Relaxed structures: Fm-3m Ir2P(100) on R-3 CaSnF6(11-20)

6 cells of Ir2P(100) on 2 of CaSnF6(11-20), with [01-3] along [1-100]; the film is strained by +3.7% and −4.4% in the plane and +0.4% along its normal. The learned potential PET-MAD placed the film on the substrate, for up to three pairs of terminations. DFT then relaxed up to 6 Å on each side of the interface, with the rest of the substrate held and the rest of the film rigid, and the same atoms of each slab alone.

The interface (14 Ca, 84 F, 60 Ir, 30 P and 14 Sn atoms), relaxed in r2SCAN+rVV10:
202
Lattice="-4.5502 7.7252 0 -7.227 -7.7252 0 0 0 46.08" pbc="T T F"
F -7.366 -5.444 6.903
F -6.027 2.281 6.903
F -4.813 -4.579 7.341
F -6.375 -2.203 7.334
F -3.474 3.147 7.341
F -5.037 5.522 7.334
Ca -7.255 -7.555 8.06
Sn -6.492 -4.065 8.118
Ca -5.917 0.171 8.06
Sn -5.154 3.66 8.118
F -8.238 -3.504 8.835
F -6.899 4.221 8.835
F -9.886 -0.501 8.953
F -3.997 -0.501 8.953
F -6.681 -5.745 9.254
F -5.342 1.98 9.254
F -7.21 -0.604 9.649
F -1.321 -0.604 9.649
F -5.546 -3.301 9.703
F -4.208 4.425 9.703
F -8.464 1.72 9.828
F -2.575 1.72 9.828
Sn -8.857 -0.043 10.6
Sn -2.968 -0.043 10.6
Ca -8.174 3.784 10.633
Ca -2.285 3.784 10.633
F -9.119 -1.846 11.315
F -3.23 -1.846 11.315
F -10.51 0.509 11.504
F -4.621 0.509 11.504
F -7.601 -4.456 11.727
F -6.263 3.269 11.727
F -7.783 0.483 12.168
F -1.894 0.483 12.168
F -4.851 -4.458 12.487
F -6.253 -2.077 12.495
F -3.512 3.267 12.487
F -4.915 5.648 12.495
Sn -6.558 -3.863 13.288
Ca -5.889 0 13.288
Ca 0 0 13.288
Sn -5.219 3.863 13.288
F -6.863 -5.648 14.082
F -8.265 -3.267 14.09
F -5.524 2.077 14.082
F -6.926 4.458 14.09
F -9.842 -0.59 14.281
F -3.953 -0.59 14.281
F -5.549 -3.273 14.883
F -4.21 4.452 14.883
F -7.126 -0.595 15.075
F -1.237 -0.595 15.075
F -8.528 1.785 15.083
F -2.639 1.785 15.083
Ca -3.614 -3.863 15.877
Sn -8.833 0 15.877
Sn -2.944 0 15.877
Ca -2.275 3.863 15.877
F -9.138 -1.785 16.671
F -3.249 -1.785 16.671
F -10.54 0.595 16.678
F -4.651 0.595 16.678
F -7.567 -4.452 16.87
F -6.229 3.273 16.87
F -7.824 0.59 17.472
F -1.935 0.59 17.472
F -4.851 -4.458 17.664
F -6.253 -2.077 17.671
F -3.512 3.267 17.664
F -4.915 5.648 17.671
Sn -6.558 -3.863 18.465
Ca -5.889 0 18.465
Ca 0 0 18.465
Sn -5.219 3.863 18.465
F -8.264 -3.214 19.195
F -6.931 4.461 19.233
F -6.917 -5.628 19.26
F -5.546 2.087 19.252
F -4.039 -0.539 19.643
F -9.986 -0.577 19.714
F -5.562 -3.274 20.05
F -4.227 4.444 20.053
F -1.301 -0.578 20.21
F -7.198 -0.546 20.241
F -8.645 1.72 20.405
F -2.695 1.741 20.45
Ca -9.478 -3.854 20.93
Ca -8.152 3.827 21
Sn -8.833 -0.054 21.235
Sn -2.915 -0.065 21.206
F -8.979 -1.895 21.908
F -3.251 -1.878 21.901
F -6.234 3.351 22.045
F -7.675 -4.481 22.069
F -4.551 0.46 22.177
F -10.427 0.343 22.338
F -5.032 -4.583 22.546
F -5.097 5.779 22.574
F -1.851 0.43 22.803
F -7.717 0.526 22.766
F -3.394 3.436 22.755
F -6.307 -2.024 23.01
Sn -5.09 4.034 23.509
Sn -6.564 -3.913 23.574
Ca -5.873 0.047 23.925
Ca -4.611 7.509 24.047
F -5.224 2.204 24.234
F -6.783 -5.733 24.444
F -8.124 -3.389 24.643
F -6.569 4.561 24.677
F -3.93 5.296 24.676
F -5.128 -3.471 24.846
Ir -6.922 -5.73 26.902
Ir -8.391 -3.443 26.917
Ir -4.723 0.402 26.921
Ir -2.081 0.519 26.9
Ir -7.162 1.569 26.903
Ir -5.933 3.933 26.933
Ir -3.7 5.564 26.924
Ir -5.277 -3.49 26.973
Ir -6.992 -1.097 26.951
Ir -9.349 0.225 27.02
Ir -3.471 2.788 26.98
Ir -3.205 -1.779 27.067
P -5.661 6.088 28.036
P -9.457 2.257 28.155
P -1.511 2.285 28.25
P -9.055 -1.677 28.256
P -5.169 -1.617 28.297
P -5.434 2.23 28.313
Ir -6.806 -5.569 29.616
Ir -8.838 -3.589 29.642
Ir -5.069 -3.571 29.648
Ir -1.372 0.193 29.555
Ir -7.495 2.232 29.572
Ir -5.699 4.206 29.622
Ir -3.766 6.006 29.608
Ir -7.128 -1.582 29.664
Ir -3.254 -1.632 29.707
Ir -9.266 0.28 29.69
Ir -5.304 0.327 29.677
Ir -3.493 2.272 29.662
P -6.957 -3.584 31.034
P -11.228 0.258 31.002
P -7.303 0.318 31.02
P -3.334 0.298 31.019
P -7.622 4.147 31.006
P -3.68 4.162 31.029
Ir -6.821 -5.505 32.402
Ir -8.94 -3.574 32.396
Ir -5.014 -3.574 32.396
Ir -7.134 -1.642 32.402
Ir -3.208 -1.642 32.402
Ir -9.252 0.289 32.396
Ir -5.327 0.289 32.396
Ir -1.401 0.289 32.396
Ir -7.446 2.221 32.402
Ir -3.52 2.221 32.402
Ir -5.639 4.152 32.396
Ir -3.832 6.083 32.402
P -9.096 -1.642 33.787
P -5.17 -1.642 33.787
P -9.408 2.22 33.787
P -5.483 2.22 33.787
P -1.557 2.22 33.787
P -5.795 6.083 33.787
Ir -6.819 -5.506 35.156
Ir -8.938 -3.575 35.158
Ir -5.012 -3.575 35.158
Ir -7.131 -1.644 35.156
Ir -3.206 -1.644 35.156
Ir -9.25 0.288 35.158
Ir -5.324 0.288 35.158
Ir -1.398 0.288 35.158
Ir -7.444 2.219 35.156
Ir -3.518 2.219 35.156
Ir -5.636 4.151 35.158
Ir -3.83 6.082 35.156
P -6.974 -3.575 36.544
P -11.212 0.287 36.544
P -7.287 0.287 36.544
P -3.361 0.287 36.544
P -7.599 4.15 36.544
P -3.673 4.15 36.544
Ir -6.817 -5.509 37.933
Ir -8.937 -3.577 37.922
Ir -5.011 -3.577 37.922
Ir -7.129 -1.646 37.933
Ir -3.203 -1.646 37.933
Ir -9.249 0.285 37.922
Ir -5.323 0.285 37.922
Ir -1.398 0.285 37.922
Ir -7.441 2.216 37.933
Ir -3.515 2.216 37.933
Ir -5.636 4.148 37.922
Ir -3.828 6.079 37.933
P -9.094 -1.647 39.197
P -5.168 -1.647 39.197
P -9.406 2.216 39.197
P -5.48 2.216 39.197
P -1.555 2.216 39.197
P -5.793 6.078 39.197

The strained slab of Fm-3m Ir2P(100) alone (60 Ir and 30 P atoms), relaxed in r2SCAN+rVV10:
90
Lattice="-4.5502 7.7252 0 -7.227 -7.7252 0 0 0 25.6" pbc="T T F"
Ir -8.287 -3.711 6.645
Ir -4.67 0.147 6.642
Ir -7.619 2.799 6.647
Ir -4.007 6.66 6.645
Ir -6.871 -6.081 6.697
Ir -5.55 -3.715 6.678
Ir -3.257 -2.219 6.697
Ir -6.945 -1.414 6.703
Ir -1.935 0.146 6.678
Ir -9.043 0.386 6.727
Ir -3.338 2.442 6.708
Ir -5.427 4.255 6.723
P -9.085 -1.712 7.723
P -5.478 2.152 7.715
P -5.117 -1.686 8.009
P -9.405 2.22 8.013
P -1.504 2.177 8.007
P -5.79 6.082 8.015
Ir -8.887 -3.563 9.314
Ir -5.276 0.304 9.311
Ir -7.374 2.217 9.303
Ir -3.757 6.077 9.301
Ir -6.794 -5.566 9.388
Ir -5.029 -3.595 9.385
Ir -3.179 -1.704 9.389
Ir -7.104 -1.627 9.378
Ir -9.195 0.28 9.393
Ir -1.414 0.266 9.385
Ir -3.486 2.232 9.381
Ir -5.579 4.139 9.391
P -6.965 -3.578 10.74
P -11.168 0.248 10.739
P -7.242 0.288 10.717
P -3.352 0.284 10.74
P -7.554 4.111 10.739
P -3.628 4.149 10.717
Ir -6.784 -5.519 12.117
Ir -8.903 -3.588 12.111
Ir -4.978 -3.588 12.111
Ir -7.097 -1.657 12.117
Ir -3.171 -1.657 12.117
Ir -9.215 0.274 12.111
Ir -5.29 0.274 12.111
Ir -1.364 0.274 12.111
Ir -7.409 2.206 12.117
Ir -3.483 2.206 12.117
Ir -5.602 4.137 12.111
Ir -3.795 6.068 12.117
P -9.059 -1.657 13.502
P -5.134 -1.657 13.502
P -9.372 2.205 13.502
P -5.446 2.205 13.502
P -1.52 2.206 13.502
P -5.758 6.068 13.502
Ir -6.782 -5.521 14.871
Ir -8.901 -3.589 14.873
Ir -4.975 -3.589 14.873
Ir -7.094 -1.658 14.871
Ir -3.169 -1.658 14.871
Ir -9.213 0.273 14.873
Ir -5.287 0.273 14.873
Ir -1.361 0.273 14.873
Ir -7.407 2.204 14.871
Ir -3.481 2.204 14.871
Ir -5.599 4.136 14.873
Ir -3.793 6.067 14.871
P -6.938 -3.59 16.259
P -11.175 0.273 16.259
P -7.25 0.272 16.259
P -3.324 0.272 16.259
P -7.562 4.135 16.259
P -3.636 4.135 16.259
Ir -6.78 -5.524 17.648
Ir -8.9 -3.592 17.637
Ir -4.974 -3.592 17.637
Ir -7.092 -1.661 17.648
Ir -3.166 -1.661 17.648
Ir -9.212 0.27 17.637
Ir -5.286 0.27 17.637
Ir -1.361 0.27 17.637
Ir -7.404 2.201 17.648
Ir -3.478 2.201 17.648
Ir -5.599 4.133 17.637
Ir -3.791 6.064 17.648
P -9.057 -1.662 18.911
P -5.131 -1.662 18.911
P -9.369 2.201 18.911
P -5.443 2.201 18.911
P -1.518 2.201 18.911
P -5.756 6.064 18.911

The interface (14 Ca, 84 F, 60 Ir, 30 P and 14 Sn atoms), relaxed in r2SCAN+rVV10:
202
Lattice="-4.5502 7.7252 0 -7.227 -7.7252 0 0 0 46.08" pbc="T T F"
F -7.366 -5.444 6.855
F -6.027 2.281 6.855
F -4.813 -4.579 7.292
F -6.375 -2.203 7.286
F -3.474 3.147 7.292
F -5.037 5.522 7.286
Ca -7.255 -7.555 8.011
Ca -5.917 0.171 8.011
Sn -6.492 -4.065 8.069
Sn -5.154 3.66 8.069
F -8.238 -3.504 8.787
F -6.899 4.221 8.787
F -9.886 -0.501 8.904
F -3.997 -0.501 8.904
F -6.681 -5.745 9.206
F -5.342 1.98 9.206
F -7.21 -0.604 9.6
F -1.321 -0.604 9.6
F -5.546 -3.301 9.654
F -4.208 4.425 9.654
F -8.464 1.72 9.779
F -2.575 1.72 9.779
Sn -8.857 -0.043 10.552
Sn -2.968 -0.043 10.552
Ca -8.174 3.784 10.585
Ca -2.285 3.784 10.585
F -9.119 -1.846 11.266
F -3.23 -1.846 11.266
F -10.51 0.509 11.456
F -4.621 0.509 11.456
F -7.601 -4.456 11.678
F -6.263 3.269 11.678
F -7.783 0.483 12.12
F -1.894 0.483 12.12
F -4.851 -4.458 12.438
F -6.253 -2.077 12.446
F -3.512 3.267 12.438
F -4.915 5.648 12.446
Sn -6.558 -3.863 13.24
Ca -5.889 0 13.24
Ca 0 0 13.24
Sn -5.219 3.863 13.24
F -6.863 -5.648 14.034
F -8.265 -3.267 14.041
F -5.524 2.077 14.034
F -6.926 4.458 14.041
F -9.842 -0.59 14.233
F -3.953 -0.59 14.233
F -5.549 -3.273 14.835
F -4.21 4.452 14.835
F -7.126 -0.595 15.027
F -1.237 -0.595 15.027
F -8.528 1.785 15.034
F -2.639 1.785 15.034
Ca -3.614 -3.863 15.828
Sn -8.833 0 15.828
Sn -2.944 0 15.828
Ca -2.275 3.863 15.828
F -9.138 -1.785 16.622
F -3.249 -1.785 16.622
F -10.54 0.595 16.629
F -4.651 0.595 16.629
F -7.567 -4.452 16.821
F -6.229 3.273 16.821
F -7.824 0.59 17.423
F -1.935 0.59 17.423
F -4.851 -4.458 17.615
F -6.253 -2.077 17.622
F -3.512 3.267 17.615
F -4.915 5.648 17.622
Sn -6.558 -3.863 18.416
Ca -5.889 0 18.416
Ca 0 0 18.416
Sn -5.219 3.863 18.416
F -6.864 -5.643 19.195
F -8.261 -3.273 19.215
F -5.527 2.082 19.199
F -6.911 4.478 19.216
F -9.886 -0.403 19.564
F -4.06 -0.548 19.662
F -5.547 -3.241 19.978
F -4.188 4.463 19.988
F -7.155 -0.493 20.173
F -1.278 -0.467 20.233
F -2.757 1.82 20.384
F -8.511 1.871 20.44
Ca -9.475 -3.816 21.045
Ca -3.642 -3.723 21.015
Sn -8.773 0.055 21.13
Sn -2.937 0.039 21.174
F -9.135 -1.754 21.786
F -7.476 -4.416 21.886
F -3.039 -1.771 21.93
F -6.239 3.44 21.949
F -10.398 0.62 22.108
F -4.539 0.452 22.248
F -6.322 -1.902 22.438
F -1.834 0.6 22.733
F -3.606 3.225 22.704
F -7.736 0.477 22.768
F -4.823 -4.167 22.859
F -4.629 5.716 23.189
Sn -6.606 -3.588 23.474
Sn -5.24 3.846 23.579
Ca -7.183 -7.539 23.792
Ca -5.911 -0.205 23.931
F -8.366 -3.085 24.085
F -6.712 -5.392 24.33
F -5.624 2.036 24.305
F -6.689 4.649 24.53
F -5.779 -2.373 24.833
F -3.959 3.985 25.216
P -7.837 -0.11 26.835
P -3.909 -0.111 26.801
P -4.537 7.615 26.781
P -7.536 -3.976 26.928
P -8.165 3.757 26.902
P -4.208 3.783 26.994
Ir -7.361 -5.92 28.147
Ir -5.565 -3.971 28.148
Ir -3.764 -2.029 28.144
Ir -9.798 -0.105 28.096
Ir -5.869 -0.108 28.101
Ir -1.954 -0.102 28.089
Ir -4.067 1.826 28.12
Ir -6.185 3.76 28.116
Ir -4.391 5.713 28.14
Ir -7.688 -2.029 28.161
Ir -7.985 1.819 28.153
Ir -2.26 3.756 28.161
P -9.654 -2.016 29.547
P -5.725 -2.028 29.534
P -9.959 1.805 29.531
P -6.025 1.82 29.531
P -2.106 1.802 29.537
P -6.351 5.702 29.529
Ir -5.565 -3.976 30.936
Ir -3.771 -2.033 30.947
Ir -9.807 -0.103 30.939
Ir -5.879 -0.104 30.928
Ir -1.954 -0.114 30.937
Ir -7.996 1.823 30.947
Ir -4.071 1.825 30.942
Ir -6.197 3.76 30.932
Ir -7.376 -5.905 30.951
Ir -7.684 -2.037 30.953
Ir -2.266 3.758 30.951
Ir -4.384 5.687 30.953
P -7.531 -3.97 32.322
P -7.843 -0.107 32.322
P -3.917 -0.107 32.322
P -8.155 3.756 32.322
P -4.229 3.756 32.322
P -4.542 7.618 32.322
Ir -7.375 -5.901 33.714
Ir -5.568 -3.97 33.709
Ir -7.687 -2.038 33.714
Ir -3.761 -2.038 33.714
Ir -9.806 -0.107 33.709
Ir -5.88 -0.107 33.709
Ir -1.954 -0.107 33.709
Ir -7.999 1.825 33.714
Ir -4.074 1.825 33.714
Ir -6.192 3.756 33.709
Ir -2.267 3.756 33.709
Ir -4.386 5.687 33.714
P -9.648 -2.037 35.082
P -5.722 -2.037 35.082
P -9.96 1.826 35.082
P -6.034 1.826 35.082
P -2.109 1.826 35.082
P -6.347 5.688 35.082
Ir -7.37 -5.903 36.454
Ir -5.566 -3.969 36.457
Ir -7.682 -2.04 36.454
Ir -3.757 -2.04 36.454
Ir -9.804 -0.106 36.457
Ir -5.878 -0.106 36.457
Ir -1.953 -0.106 36.457
Ir -7.995 1.822 36.454
Ir -4.069 1.822 36.454
Ir -6.191 3.756 36.457
Ir -2.265 3.756 36.457
Ir -4.381 5.685 36.454
P -7.529 -3.976 37.884
P -7.841 -0.113 37.884
P -3.915 -0.113 37.884
P -8.153 3.749 37.884
P -4.227 3.749 37.884
P -4.54 7.612 37.884
Ir -9.482 -3.894 39.138
Ir -5.556 -3.894 39.138
Ir -9.794 -0.032 39.138
Ir -5.868 -0.032 39.138
Ir -1.943 -0.032 39.138
Ir -6.181 3.831 39.138
Ir -7.275 -5.9 39.152
Ir -7.588 -2.038 39.152
Ir -3.662 -2.038 39.152
Ir -7.9 1.825 39.152
Ir -3.974 1.825 39.152
Ir -4.286 5.688 39.152

The strained slab of Fm-3m Ir2P(100) alone (60 Ir and 30 P atoms), relaxed in r2SCAN+rVV10:
90
Lattice="-4.5502 7.7252 0 -7.227 -7.7252 0 0 0 25.6" pbc="T T F"
P -7.518 -3.929 6.651
P -7.831 -0.066 6.651
P -3.905 -0.066 6.651
P -8.143 3.796 6.651
P -4.217 3.797 6.651
P -4.529 7.659 6.651
Ir -7.362 -5.86 7.916
Ir -5.554 -3.929 7.901
Ir -7.674 -1.997 7.916
Ir -3.748 -1.997 7.916
Ir -9.792 -0.066 7.901
Ir -5.867 -0.067 7.901
Ir -1.941 -0.067 7.901
Ir -7.986 1.865 7.916
Ir -4.06 1.865 7.916
Ir -6.179 3.796 7.901
Ir -2.253 3.796 7.901
Ir -4.372 5.728 7.916
P -9.638 -1.998 9.309
P -5.712 -1.998 9.309
P -9.95 1.864 9.309
P -6.024 1.864 9.309
P -2.099 1.864 9.309
P -6.337 5.727 9.309
Ir -7.364 -5.862 10.716
Ir -5.558 -3.93 10.709
Ir -7.676 -1.999 10.716
Ir -3.751 -1.999 10.716
Ir -9.796 -0.068 10.709
Ir -5.87 -0.067 10.709
Ir -1.944 -0.068 10.709
Ir -7.989 1.864 10.716
Ir -4.063 1.863 10.716
Ir -6.182 3.795 10.709
Ir -2.256 3.795 10.709
Ir -4.375 5.726 10.716
P -7.52 -3.93 12.093
P -7.833 -0.068 12.093
P -3.907 -0.068 12.093
P -8.145 3.795 12.093
P -4.219 3.795 12.093
P -4.531 7.657 12.093
Ir -7.365 -5.861 13.485
Ir -5.558 -3.93 13.479
Ir -7.677 -1.999 13.485
Ir -3.751 -1.999 13.485
Ir -9.796 -0.068 13.479
Ir -5.87 -0.068 13.479
Ir -1.944 -0.068 13.479
Ir -7.989 1.864 13.485
Ir -4.063 1.864 13.485
Ir -6.182 3.795 13.479
Ir -2.256 3.795 13.479
Ir -4.376 5.726 13.485
P -9.638 -1.998 14.852
P -5.712 -1.998 14.852
P -9.95 1.865 14.852
P -6.024 1.865 14.852
P -2.098 1.865 14.852
P -6.336 5.727 14.852
Ir -7.36 -5.864 16.225
Ir -5.556 -3.93 16.228
Ir -7.672 -2.001 16.225
Ir -3.746 -2.001 16.225
Ir -9.794 -0.067 16.228
Ir -5.868 -0.067 16.228
Ir -1.942 -0.067 16.228
Ir -7.984 1.861 16.225
Ir -4.059 1.861 16.225
Ir -6.18 3.796 16.228
Ir -2.255 3.796 16.228
Ir -4.371 5.724 16.225
P -7.518 -3.937 17.655
P -7.831 -0.074 17.655
P -3.905 -0.074 17.655
P -8.143 3.789 17.655
P -4.217 3.788 17.655
P -4.529 7.651 17.655
Ir -7.265 -5.861 18.923
Ir -9.472 -3.855 18.909
Ir -5.546 -3.855 18.909
Ir -7.577 -1.998 18.923
Ir -3.652 -1.998 18.923
Ir -9.784 0.008 18.909
Ir -5.858 0.008 18.909
Ir -1.932 0.008 18.909
Ir -7.89 1.864 18.923
Ir -3.964 1.864 18.923
Ir -6.17 3.87 18.909
Ir -4.276 5.727 18.923
